Relaxed structures: F-43m CuI(110) on Pn-3m Cu2O(110)

3 cells of CuI(110) on 3 of Cu2O(110), with [1-1-2] along [1-11]; the film is strained by +0.2% and +0.2% in the plane and +0.0% along its normal. The learned potential PET-MAD placed the film on the substrate, for up to three pairs of terminations. DFT then relaxed up to 6 Å on each side of the interface, with the rest of the substrate held and the rest of the film rigid, and the same atoms of each slab alone.

The interface (123 Cu, 27 I and 48 O atoms), relaxed in r2SCAN+rVV10:
198
Lattice="4.2398 5.996 0 -8.4796 5.996 0 0 0 56" pbc="T T F"
Cu -2.422 3.002 7.334
Cu 1.818 3.002 7.334
Cu -2.422 8.998 7.334
O -4.191 3.002 7.987
O 0.049 3.002 7.987
O -6.235 6.001 8.017
O -1.995 6.001 8.017
O 2.245 6.001 8.017
O -4.191 8.998 7.987
Cu -0.877 1.411 8.145
Cu -5.115 4.595 8.149
Cu -0.875 4.595 8.149
Cu -5.117 7.407 8.145
Cu -0.877 7.407 8.145
Cu -5.115 10.591 8.149
Cu -7.337 6.001 9.463
Cu -3.097 6.001 9.463
Cu 1.143 6.001 9.463
Cu -3.316 2.997 9.65
Cu 0.923 2.997 9.65
Cu -3.316 8.993 9.65
Cu -1 1.518 11.006
O -2.087 3.004 11.03
Cu -5.236 4.486 11.001
Cu -0.996 4.486 11.001
O -8.429 6.001 10.963
O -4.189 6.001 10.963
O 0.05 6.001 10.963
Cu -5.24 7.514 11.006
Cu -1 7.514 11.006
O -6.327 9 11.03
O -2.087 9 11.03
Cu -5.236 10.482 11.001
Cu -3.18 2.998 12.485
Cu 1.06 2.998 12.485
Cu -7.42 5.996 12.485
Cu -3.18 5.996 12.485
Cu 1.06 5.996 12.485
Cu -3.18 8.994 12.485
Cu -1.06 1.499 13.984
O -4.24 2.998 13.984
O 0 2.998 13.984
Cu -5.3 4.497 13.984
Cu -1.06 4.497 13.984
Cu 3.18 4.497 13.984
O -6.36 5.996 13.984
O -2.12 5.996 13.984
O 2.12 5.996 13.984
Cu -5.3 7.495 13.984
Cu -1.06 7.495 13.984
O -4.24 8.994 13.984
Cu -3.18 2.998 15.483
Cu 1.06 2.998 15.483
Cu -7.42 5.996 15.483
Cu -3.18 5.996 15.483
Cu 1.06 5.996 15.483
Cu -3.18 8.994 15.483
O 0 0 16.982
Cu -1.06 1.499 16.982
O -2.12 2.998 16.982
O 2.12 2.998 16.982
Cu -5.3 4.497 16.982
Cu -1.06 4.497 16.982
Cu 3.18 4.497 16.982
O -4.24 5.996 16.982
O 0 5.996 16.982
Cu -5.3 7.495 16.982
Cu -1.06 7.495 16.982
O -2.12 8.994 16.982
Cu -3.18 2.998 18.481
Cu 1.06 2.998 18.481
Cu -7.42 5.996 18.481
Cu -3.18 5.996 18.481
Cu 1.06 5.996 18.481
Cu -3.18 8.994 18.481
Cu -1.06 1.499 19.98
O -4.24 2.998 19.98
O 0 2.998 19.98
Cu -5.3 4.497 19.98
Cu -1.06 4.497 19.98
Cu 3.18 4.497 19.98
O -6.36 5.996 19.98
O -2.12 5.996 19.98
O 2.12 5.996 19.98
Cu -5.3 7.495 19.98
Cu -1.06 7.495 19.98
O -4.24 8.994 19.98
Cu -3.18 2.998 21.479
Cu 1.06 2.998 21.479
Cu -7.42 5.996 21.479
Cu -3.18 5.996 21.479
Cu 1.06 5.996 21.479
Cu -3.18 8.994 21.479
O 0 0 22.978
Cu -1.06 1.499 22.978
O -2.12 2.998 22.978
O 2.12 2.998 22.978
Cu -5.3 4.497 22.978
Cu -1.06 4.497 22.978
Cu 3.18 4.497 22.978
O -4.24 5.996 22.978
O 0 5.996 22.978
Cu -5.3 7.495 22.978
Cu -1.06 7.495 22.978
O -2.12 8.994 22.978
Cu -3.18 2.998 24.477
Cu 1.06 2.998 24.477
Cu -7.42 5.996 24.477
Cu -3.18 5.996 24.477
Cu 1.06 5.996 24.477
Cu -3.18 8.994 24.477
O -0.029 2.963 25.948
Cu -1.07 4.473 25.924
O -2.091 6 25.946
Cu -5.295 7.483 25.931
Cu -1.072 1.46 25.981
O -4.21 2.998 26
Cu -5.307 4.476 25.993
O -6.37 5.978 25.968
O 2.105 5.968 25.983
Cu -1.034 7.5 25.961
O -4.216 8.985 25.974
Cu -5.281 10.486 25.961
Cu 1.148 3.011 27.356
Cu -3.232 5.939 27.379
Cu 0.892 5.952 27.371
Cu -3.169 2.848 27.514
Cu -3.168 8.934 27.5
Cu -7.315 6.002 27.557
Cu -5.271 7.528 28.618
Cu -5.42 4.437 28.789
O -4.341 5.927 28.819
O -6.2 9.134 28.784
Cu -4.95 10.491 28.822
Cu -0.89 1.425 28.924
Cu -1.289 4.357 28.871
O -0.166 5.807 28.859
O -2.154 2.746 29.036
Cu -1.194 7.312 29.015
O -2.161 8.89 29.056
O -8.211 6.013 29.177
Cu 1.161 4.467 29.638
Cu -2.928 5.881 30.225
Cu -6.897 6.618 30.355
Cu 0.895 7.997 30.416
Cu -3.398 8.343 30.36
Cu -1.156 7.167 31.494
I -4.176 4.019 31.731
I 1.313 5.855 31.783
I -5.374 7.906 31.817
I -0.565 2.772 33.607
I -3.423 10.81 33.618
Cu -2.672 4.183 33.841
Cu 2.979 6.312 33.831
I -2.075 6.762 33.838
Cu -4.044 8.397 34.133
Cu 0.687 3.241 35.791
Cu -6.351 5.202 35.795
I -4.181 3.755 35.886
I 1.502 5.721 35.872
Cu -0.57 7.243 35.904
I -5.664 7.725 35.952
I -0.633 2.744 37.978
Cu -2.753 4.243 37.978
Cu 2.9 6.242 37.978
I -2.047 6.741 37.978
Cu -4.167 8.24 37.978
I -3.46 10.739 37.978
Cu 0.78 3.244 40.094
I -4.167 3.743 40.094
Cu -6.286 5.242 40.094
I 1.487 5.742 40.094
Cu -0.633 7.241 40.094
I -5.58 7.74 40.094
I -0.633 2.744 42.211
Cu -2.753 4.243 42.211
Cu 2.9 6.242 42.211
I -2.047 6.741 42.211
Cu -4.167 8.24 42.211
I -3.46 10.739 42.211
I -4.213 3.728 44.282
I 1.44 5.727 44.282
I -5.626 7.725 44.282
Cu 0.744 3.23 44.404
Cu -6.322 5.229 44.404
Cu -0.669 7.227 44.404
I -0.766 2.696 46.403
I -2.179 6.693 46.403
I -3.592 10.69 46.403
Cu -2.999 4.148 46.532
Cu 2.654 6.147 46.532
Cu -4.412 8.146 46.532
Cu 1.404 3.477 47.519
Cu -5.663 5.476 47.519
Cu -0.01 7.475 47.519
I -4.236 3.732 48.707
I 1.417 5.731 48.707
I -5.649 7.729 48.707

The strained slab of F-43m CuI(110) alone (27 Cu and 27 I atoms), relaxed in r2SCAN+rVV10:
54
Lattice="4.2398 5.996 0 -8.4796 5.996 0 0 0 30.24" pbc="T T F"
I -4.403 3.824 6.542
I 1.247 5.822 6.552
I -5.816 7.834 6.552
Cu 1.309 3.63 7.842
Cu -5.754 5.624 7.803
Cu -0.104 7.622 7.823
Cu -3.018 3.876 8.659
Cu 2.643 5.878 8.662
Cu -4.416 7.892 8.659
I -0.816 2.517 8.781
I -2.226 6.516 8.781
I -3.632 10.52 8.783
Cu 0.718 3.198 10.696
Cu -6.349 5.2 10.71
Cu -0.697 7.197 10.7
I -4.257 3.674 10.93
I 1.395 5.671 10.931
I -5.668 7.673 10.928
I -0.64 2.698 12.969
Cu -2.76 4.197 12.969
Cu 2.893 6.196 12.969
I -2.053 6.695 12.969
Cu -4.173 8.194 12.969
I -3.466 10.693 12.969
Cu 0.773 3.198 15.085
I -4.173 3.697 15.085
Cu -6.293 5.196 15.085
I 1.48 5.696 15.085
Cu -0.64 7.195 15.085
I -5.586 7.695 15.085
I -0.64 2.698 17.201
Cu -2.76 4.197 17.201
Cu 2.893 6.196 17.201
I -2.053 6.695 17.201
Cu -4.173 8.194 17.201
I -3.466 10.693 17.201
I -4.219 3.682 19.273
I 1.434 5.681 19.273
I -5.633 7.679 19.273
Cu 0.738 3.184 19.395
Cu -6.329 5.183 19.395
Cu -0.676 7.181 19.395
I -0.772 2.65 21.394
I -2.186 6.647 21.394
I -3.599 10.644 21.394
Cu -3.006 4.102 21.523
Cu 2.647 6.101 21.523
Cu -4.419 8.1 21.523
Cu 1.397 3.432 22.51
Cu -5.669 5.43 22.51
Cu -0.016 7.429 22.51
I -4.242 3.686 23.698
I 1.411 5.685 23.698
I -5.655 7.684 23.698
